Relaxed surfaces of LiNd2S3 (C2/m)

Miller indices refer to the conventional cell with roughly a = 7.0 Å, b = 12.1 Å, c = 7.0 Å, beta = 109.5°. A slab's termination, or an adsorbate's site, needn't be the most stable one. Unless it was free, the lattice is the bulk crystal's, which may come from another functional.

A (10-1) slab (8 Li, 16 Nd and 24 S atoms), relaxed in r2SCAN with the first 24 atoms held:
48
Lattice="8.0023 0 0 0 12.0412 0 0 0 24.1247" pbc="T T F"
Nd 2.013 0 10.645
Nd 6.014 0 10.645
S 0.044 2.045 10.595
Li 2.013 4.003 10.645
Nd 6.014 4.006 10.645
S 3.952 6.021 10.637
Li 2.013 8.038 10.645
Nd 6.014 8.035 10.645
S 0.044 9.997 10.595
S 3.982 2.045 10.694
S 0.074 6.021 10.652
S 3.982 9.997 10.694
S 2.057 3.976 13.431
S 2.057 8.065 13.431
S 2.087 0 13.487
S 5.965 0 13.473
Nd 0.025 2.014 13.48
Li 4.026 2.017 13.48
S 5.995 3.976 13.529
Nd 0.025 6.021 13.48
Nd 4.026 6.021 13.48
S 5.995 8.065 13.529
Nd 0.025 10.027 13.48
Li 4.026 10.024 13.48
S 1.98 4.009 7.744
S 5.984 4.011 7.706
S 1.98 8.032 7.744
S 5.984 8.03 7.706
S 1.992 0 7.773
S 5.969 0 7.792
Nd 3.982 2.023 7.938
Nd 7.996 6.021 7.944
Nd 3.982 10.018 7.938
Nd 3.967 6.021 7.954
Li 0.118 1.852 8.078
Li 0.118 10.189 8.078
Li 5.921 4.169 16.047
Li 5.921 7.873 16.047
Nd 2.072 0 16.171
Nd 6.046 0 16.181
Nd 2.058 3.998 16.187
Nd 2.058 8.043 16.187
S 0.07 6.021 16.332
S 0.055 2.009 16.418
S 4.059 2.011 16.381
S 4.047 6.021 16.351
S 0.055 10.032 16.418
S 4.059 10.03 16.381

A (131) slab (8 Li, 16 Nd and 24 S atoms), relaxed in r2SCAN with the first 24 atoms held:
48
Lattice="8.9531 0 0 3.5583 10.7687 0 0 0 24.1193" pbc="T T F"
S 7.575 0.431 10.647
Li 4.956 1.358 10.635
Nd 8.522 3.156 10.648
S 5.828 4.004 10.594
Nd 3.151 4.95 10.643
Nd 6.733 6.743 10.638
S 4.002 7.663 10.599
S 7.68 9.468 10.639
Nd 4.93 10.334 10.643
S 2.301 2.236 10.687
S 9.428 5.895 10.692
Li 10.299 8.541 10.65
S 4.899 1.375 13.433
S 10.283 8.485 13.427
Nd 7.631 0.455 13.471
Li 2.243 2.254 13.484
S 8.578 3.18 13.472
Nd 5.828 4.047 13.476
S 3.078 4.913 13.481
Li 9.412 5.839 13.469
S 6.756 6.718 13.52
Nd 4.025 7.638 13.482
Nd 7.607 9.431 13.476
S 4.93 10.376 13.526
S 4.972 1.326 7.719
S 8.601 3.156 7.716
S 10.318 8.537 7.747
S 4.946 10.355 7.704
S 3.188 4.988 7.766
S 6.755 6.728 7.78
Nd 9.442 5.856 7.943
Nd 7.613 9.423 7.94
Nd 7.648 0.468 7.955
Nd 2.35 2.276 7.95
Li 5.676 4.364 8.084
Li 3.868 7.524 8.083
Li 6.89 6.856 16.037
Li 5.082 10.016 16.035
Nd 4.849 1.336 16.169
Nd 8.504 3.144 16.164
Nd 3.146 4.957 16.179
Nd 10.269 8.525 16.177
S 4.003 7.652 16.339
S 7.552 0.456 16.404
S 2.228 2.286 16.4
S 5.812 4.026 16.415
S 9.393 5.844 16.372
S 7.57 9.393 16.354

A (001) slab (8 Li, 16 Nd and 24 S atoms), relaxed in r2SCAN:
48
Lattice="6.9545 0 0 0 12.0412 0 0 0 28.5699" pbc="T T F"
Nd 6.915 6.021 8.104
Li 6.925 1.907 8.528
Li 6.925 10.134 8.528
S 1.159 3.899 9.209
S 1.159 8.142 9.209
S 4.557 6.021 9.309
S 1.118 0 9.355
S 4.762 2.018 9.428
S 4.762 10.023 9.428
Nd 2.398 2.049 10.905
Nd 2.259 6.021 10.947
Nd 2.398 9.993 10.905
Nd 5.832 4.087 11.024
Nd 5.832 7.954 11.024
Nd 5.796 0 11.055
S 3.49 0 12.655
S 0.079 2.045 12.669
S 3.459 3.976 12.668
S 3.459 8.065 12.668
S 0.079 9.996 12.669
S 0.066 6.021 12.8
Li 1.19 3.959 14.198
Nd 4.584 6.021 14.243
Li 1.19 8.082 14.198
Nd 1.204 0 14.327
Li 4.598 2.062 14.372
Li 4.598 9.979 14.372
S 5.722 0 15.77
S 2.329 2.044 15.902
S 5.709 3.975 15.901
S 2.298 6.021 15.915
S 5.709 8.066 15.901
S 2.329 9.997 15.902
Nd 6.91 1.934 17.546
Nd 6.946 6.021 17.515
Nd 6.91 10.108 17.546
Nd 3.529 0 17.623
Nd 3.39 3.972 17.664
Nd 3.39 8.069 17.664
S 1.026 4.003 19.142
S 1.026 8.038 19.142
S 4.67 6.021 19.215
S 1.231 0 19.261
S 4.629 2.121 19.361
S 4.629 9.92 19.361
Li 5.817 4.114 20.041
Li 5.817 7.928 20.041
Nd 5.828 0 20.466
